Relaxed crystal structures

BaVSe3 (P63/mmc), relaxed in PBE:
{"group": "P6_3/mmc", "cell": {"a": 6.998, "c": 5.999}, "sites": [["Ba", "2c", "1/3", "2/3", 0.25], ["V", "2a", 0, 0, 0], ["Se", "6h", 0.8332, 0.6664, 0.25]]}

ArCrI3 (P63/mmc), relaxed in PBE:
{"group": "P6_3/mmc", "cell": {"a": 9.277, "c": 6.63}, "sites": [["Ar", "2c", "1/3", "2/3", 0.25], ["Cr", "2a", 0, 0, 0], ["I", "6h", 0.8652, 0.7304, 0.25]]}

BaMnS3 (P63/mmc), relaxed in PBE:
{"group": "P6_3/mmc", "cell": {"a": 6.697, "c": 5.725}, "sites": [["Ba", "2c", "1/3", "2/3", 0.25], ["Mn", "2a", 0, 0, 0], ["S", "6h", 0.8403, 0.6806, 0.25]]}

TlNiF3 (P63/mmc), relaxed in PBE:
{"group": "P6_3/mmc", "cell": {"a": 6.051, "c": 5.303}, "sites": [["Tl", "2c", "1/3", "2/3", 0.25], ["Ni", "2a", 0, 0, 0], ["F", "6h", 0.8528, 0.7056, 0.25]]}

CsPdF3 (P63/mmc), relaxed in PBE:
{"group": "P6_3/mmc", "cell": {"a": 6.423, "c": 5.87}, "sites": [["Cs", "2c", "1/3", "2/3", 0.25], ["Pd", "2a", 0, 0, 0], ["F", "6h", 0.8509, 0.7018, 0.25]]}

BaCoO3 (P63/mmc), relaxed in PBE:
{"group": "P6_3/mmc", "cell": {"a": 5.696, "c": 4.775}, "sites": [["Ba", "2c", "1/3", "2/3", 0.25], ["Co", "2a", 0, 0, 0], ["O", "6h", 0.8519, 0.7038, 0.25]]}

BaCrSe3 (P63/mmc), relaxed in PBE:
{"group": "P6_3/mmc", "cell": {"a": 7.017, "c": 5.906}, "sites": [["Ba", "2c", "1/3", "2/3", 0.25], ["Cr", "2a", 0, 0, 0], ["Se", "6h", 0.8338, 0.6676, 0.25]]}
